Relaxed surfaces of HfNbB3 (Cmcm)

Miller indices refer to the conventional cell with roughly a = 3.4 Å, b = 19.6 Å, c = 3.1 Å. A slab's termination, or an adsorbate's site, needn't be the most stable one. Unless it was free, the lattice is the bulk crystal's, which may come from another functional.

A (010) slab (12 B, 4 Hf and 4 Nb atoms), relaxed in PBEsol:
20
Lattice="3.1431 0 0 0 3.3614 0 0 0 32.7468" pbc="T T F"
Nb 2.357 0 7.547
B 0.786 1.681 8.26
B 2.357 1.681 9.187
Hf 0.786 0 10.119
B 2.357 1.681 11.038
B 0.786 1.681 11.94
Hf 2.357 0 12.849
B 0.786 1.681 13.761
B 2.357 1.681 14.719
Nb 0.786 0 15.474
Nb 2.357 1.681 17.273
B 0.786 0 18.028
B 2.357 0 18.986
Hf 0.786 1.681 19.898
B 2.357 0 20.807
B 0.786 0 21.709
Hf 2.357 1.681 22.628
B 0.786 0 23.56
B 2.357 0 24.486
Nb 0.786 1.681 25.2

A (131) slab (30 B, 10 Hf and 10 Nb atoms), relaxed in PBEsol:
50
Lattice="4.602 0 0 0.919 10.3588 0 0 0 24.7592" pbc="T T F"
B 3.186 1.788 7.652
B 3.045 9.062 7.732
Nb 0.893 2.409 7.803
B 1.991 6.049 7.949
Hf 5.292 9.949 7.962
Hf 4.211 6.969 8.11
B 2.082 0.421 8.153
B 1.934 7.81 8.302
Nb 3.166 4.093 8.421
B 0.864 4.828 8.534
B 1.002 0.95 9.657
B 0.84 8.302 9.775
Nb 3.307 1.658 9.95
B 4.38 5.354 9.995
Hf 3.144 9.164 10.134
Hf 2.071 6.213 10.324
B 5.443 10.019 10.386
Nb 1 3.36 10.503
B 4.37 7.07 10.561
B 3.302 4.071 10.768
B 3.459 0.181 11.836
B 3.302 7.544 11.992
Nb 1.149 0.894 12.08
B 2.229 4.59 12.176
Hf 1.001 8.398 12.281
Hf 4.527 5.451 12.478
B 3.299 9.259 12.584
Nb 3.46 2.595 12.679
B 2.226 6.304 12.767
B 1.15 3.308 12.923
B 2.225 9.777 13.991
B 1.158 6.778 14.198
Nb 3.609 0.13 14.256
B 4.687 3.83 14.373
Hf 3.457 7.636 14.435
Hf 2.384 4.685 14.625
Nb 1.302 1.831 14.809
B 1.147 8.495 14.764
B 4.688 5.547 14.984
B 3.606 2.539 15.102
B 4.664 9.02 16.226
Nb 2.362 9.756 16.338
B 3.594 6.039 16.457
B 2.527 3.069 16.606
Hf 1.317 6.88 16.649
Hf 4.838 3.9 16.797
B 3.537 7.799 16.81
Nb 3.716 1.081 16.956
B 2.483 4.787 17.027
B 1.423 1.702 17.107

A (170) slab (30 B, 10 Hf and 10 Nb atoms), relaxed in PBEsol:
50
Lattice="3.1431 0 0 0 15.2926 0 0 0 24.3845" pbc="T T F"
B 0.786 11.962 7.567
B 2.357 1.084 7.692
B 2.357 7.595 7.676
Nb 2.357 5.311 7.843
Hf 0.786 9.433 7.855
Hf 2.357 13.773 7.862
B 0.786 0.415 8.144
Nb 0.786 2.797 8.111
B 2.357 11.338 8.053
B 0.786 6.992 8.278
B 2.357 10.17 9.588
B 0.786 14.514 9.612
B 2.357 3.613 9.739
Nb 2.357 7.814 9.957
Hf 0.786 12.052 9.981
Hf 2.357 1.098 10.086
Nb 0.786 5.365 10.239
B 0.786 9.574 10.322
B 2.357 13.924 10.305
B 0.786 2.974 10.455
B 2.357 12.768 11.743
B 0.786 1.815 11.849
B 2.357 6.173 11.916
Nb 2.357 10.384 11.99
Hf 0.786 14.638 12.124
Hf 2.357 3.688 12.261
Nb 0.786 7.943 12.394
B 2.357 1.219 12.536
B 0.786 12.153 12.468
B 0.786 5.558 12.642
B 2.357 0.059 13.929
B 0.786 4.402 14.079
B 2.357 8.752 14.062
Nb 2.357 12.962 14.145
Hf 0.786 1.936 14.299
Hf 2.357 6.274 14.403
Nb 0.786 10.512 14.427
B 0.786 14.713 14.645
B 2.357 3.812 14.773
B 0.786 8.156 14.797
B 2.357 11.334 16.107
B 2.357 2.619 16.241
Nb 2.357 0.237 16.273
B 0.786 6.988 16.331
Hf 0.786 4.553 16.522
Hf 2.357 8.893 16.53
Nb 0.786 13.015 16.541
B 0.786 1.95 16.692
B 0.786 10.731 16.708
B 2.357 6.364 16.817

A (111) slab (30 B, 10 Hf and 10 Nb atoms), relaxed in PBEsol:
50
Lattice="4.602 0 0 -1.2277 9.8369 0 0 0 25.7915" pbc="T T F"
B -0.481 7.344 7.668
Hf 1.762 8.204 7.653
B -0.499 9.044 7.801
B 0.71 3.115 8.264
Nb 3.026 3.76 8.277
Nb 0.707 5.522 8.545
B 2.989 6.249 8.482
B 4.206 0.101 8.82
Hf 1.913 1.017 8.987
B 4.218 1.938 9.056
B 1.915 7.101 9.801
Hf -0.387 7.994 9.952
B 1.917 8.906 9.969
B 3.155 2.734 10.395
Nb 0.849 3.494 10.531
Nb 3.145 5.268 10.728
B 0.843 6.022 10.841
B 0.838 9.69 11.199
Hf 4.372 0.748 11.294
B 2.071 1.649 11.399
B -0.233 6.842 12.093
Hf 2.062 7.746 12.203
B -0.228 8.649 12.287
B 1.003 2.468 12.689
Nb 3.294 3.224 12.781
Nb 1.006 5.006 13.011
B 3.297 5.761 13.103
B 3.3 9.418 13.504
Hf 2.238 0.483 13.589
B -0.069 1.388 13.699
B 2.229 6.58 14.392
Hf -0.072 7.481 14.497
B 2.234 8.376 14.593
B 3.457 2.208 14.951
Nb 1.156 2.962 15.064
Nb 3.451 4.735 15.26
B 1.145 5.496 15.396
Hf 0.085 0.235 15.839
B 1.156 9.161 15.823
B 2.386 1.128 15.99
B 0.082 6.291 16.736
Hf 2.387 7.213 16.804
B 0.094 8.129 16.972
Nb 3.593 2.707 17.247
B 1.311 1.98 17.309
Nb 1.275 4.469 17.514
B 3.59 5.114 17.527
B -1.03 9.022 17.991
Hf 2.539 0.025 18.138
B 0.179 0.886 18.123

A (101) slab (54 B, 18 Hf and 18 Nb atoms), relaxed in PBEsol:
90
Lattice="4.602 0 0 0 19.5393 0 0 0 24.1833" pbc="T T F"
Hf 2.997 1.407 7.543
Hf 0.696 8.363 7.543
B 0.654 0.552 7.595
B 0.636 2.26 7.648
B 2.937 7.51 7.648
B 2.955 9.218 7.595
B 2.968 13.137 7.626
Nb 0.64 13.793 7.589
Nb 2.941 15.516 7.589
B 0.667 16.172 7.626
B 4.074 10.211 8.524
B 1.773 19.098 8.524
B 1.764 3.257 8.595
B 4.065 6.512 8.595
Hf 1.77 11.131 8.589
B 4.062 12.052 8.56
B 1.761 17.257 8.56
Hf 4.071 18.178 8.589
Nb 4.068 3.972 8.7
Nb 1.767 5.797 8.7
B 2.837 0.458 9.768
Hf 0.54 1.368 9.847
B 2.84 2.277 9.794
B 0.539 7.493 9.794
Hf 2.841 8.402 9.847
B 0.536 9.312 9.768
B 0.524 12.996 9.797
Nb 2.824 13.771 9.834
Nb 0.523 15.538 9.834
B 2.825 16.313 9.797
B 3.911 3.233 10.939
Nb 1.618 3.986 10.943
Nb 3.919 5.784 10.943
B 1.61 6.536 10.939
B 1.615 10.232 10.914
Hf 3.913 11.124 10.926
B 1.611 12.032 10.919
B 3.912 17.277 10.919
Hf 1.612 18.185 10.926
B 3.916 19.077 10.914
B 0.382 0.442 12.092
Hf 2.683 1.357 12.092
B 0.382 2.277 12.092
B 2.683 7.493 12.092
Hf 0.382 8.413 12.092
B 2.683 9.327 12.092
B 2.683 12.991 12.092
Nb 0.382 13.756 12.092
Nb 2.683 15.553 12.092
B 0.382 16.318 12.092
B 1.456 3.233 13.244
Nb 3.748 3.986 13.24
Nb 1.447 5.784 13.24
B 3.757 6.536 13.244
B 3.752 10.232 13.27
Hf 1.454 11.124 13.257
B 3.756 12.032 13.265
B 1.455 17.277 13.265
Hf 3.755 18.185 13.257
B 1.451 19.077 13.27
Hf 0.225 1.368 14.336
Hf 2.526 8.402 14.336
Nb 2.542 13.771 14.349
Nb 0.241 15.538 14.349
B 2.529 0.458 14.415
B 2.527 2.277 14.389
B 0.226 7.493 14.389
B 0.228 9.312 14.415
B 0.241 12.996 14.386
B 2.542 16.313 14.386
Nb 1.299 3.972 15.484
Nb 3.6 5.797 15.484
B 3.603 3.257 15.588
B 1.302 6.512 15.588
Hf 3.597 11.131 15.594
B 1.305 12.052 15.623
B 3.606 17.257 15.623
Hf 1.296 18.178 15.594
B 1.293 10.211 15.659
B 3.594 19.098 15.659
B 0.129 2.26 16.535
B 2.43 7.51 16.535
B 0.111 0.552 16.588
Hf 2.37 1.407 16.64
Hf 0.069 8.363 16.64
B 2.412 9.218 16.588
B 2.399 13.137 16.558
Nb 0.125 13.793 16.594
Nb 2.426 15.516 16.594
B 0.098 16.172 16.558

A (151) slab (36 B, 12 Hf and 12 Nb atoms), relaxed in PBEsol:
60
Lattice="4.602 0 0 -1.5363 11.3309 0 0 0 26.2123" pbc="T T F"
B -0.5 6.117 7.615
Nb 0.652 4.167 7.729
Hf 1.743 6.976 7.972
B 0.585 9.087 7.973
B 2.998 4.857 8.052
B -0.528 7.77 8.313
Hf 2.825 9.906 8.362
B 3.192 0.746 8.483
B 0.535 10.683 8.701
Nb 0.88 1.388 8.758
Nb 3.183 2.968 9.518
B 1.918 5.036 9.481
B 2.98 7.963 9.849
B 0.856 3.615 9.953
Hf -0.382 5.825 9.983
B -0.543 10.924 10.29
B 1.907 6.607 10.388
Hf 0.684 8.739 10.362
Nb 3.301 0.229 10.717
B 2.98 9.523 10.77
B -0.226 3.85 11.448
Nb 1.007 1.793 11.549
B 3.3 2.439 11.933
Hf 2.07 4.634 11.907
B 0.844 6.79 11.873
Hf 3.14 7.57 12.323
B 1.92 9.756 12.296
B -0.23 5.417 12.384
Nb -0.392 10.4 12.666
B 0.838 8.35 12.788
B 2.235 2.683 13.424
Nb 3.465 0.632 13.546
B 3.303 5.615 13.828
B 1.153 1.277 13.917
Hf -0.067 3.462 13.889
B 2.228 4.243 14.339
Hf 1.003 6.398 14.305
B -0.228 8.593 14.279
Nb 2.065 9.24 14.663
B 3.299 7.182 14.764
B 0.093 1.51 15.442
Nb -0.228 10.803 15.495
B 1.166 4.425 15.825
B 3.615 0.108 15.922
Hf 2.389 2.294 15.85
Hf 3.455 5.208 16.229
B 2.217 7.417 16.259
B 0.092 3.069 16.363
B 1.155 5.996 16.731
Nb -0.111 8.064 16.694
B 2.537 0.349 17.511
Nb 2.192 9.645 17.454
B -0.12 10.286 17.73
Hf 0.247 1.126 17.851
B 3.601 3.263 17.899
B 2.488 1.946 18.239
Hf 1.329 4.057 18.24
B 0.075 6.175 18.16
Nb 2.421 6.865 18.483
B 3.572 4.915 18.597
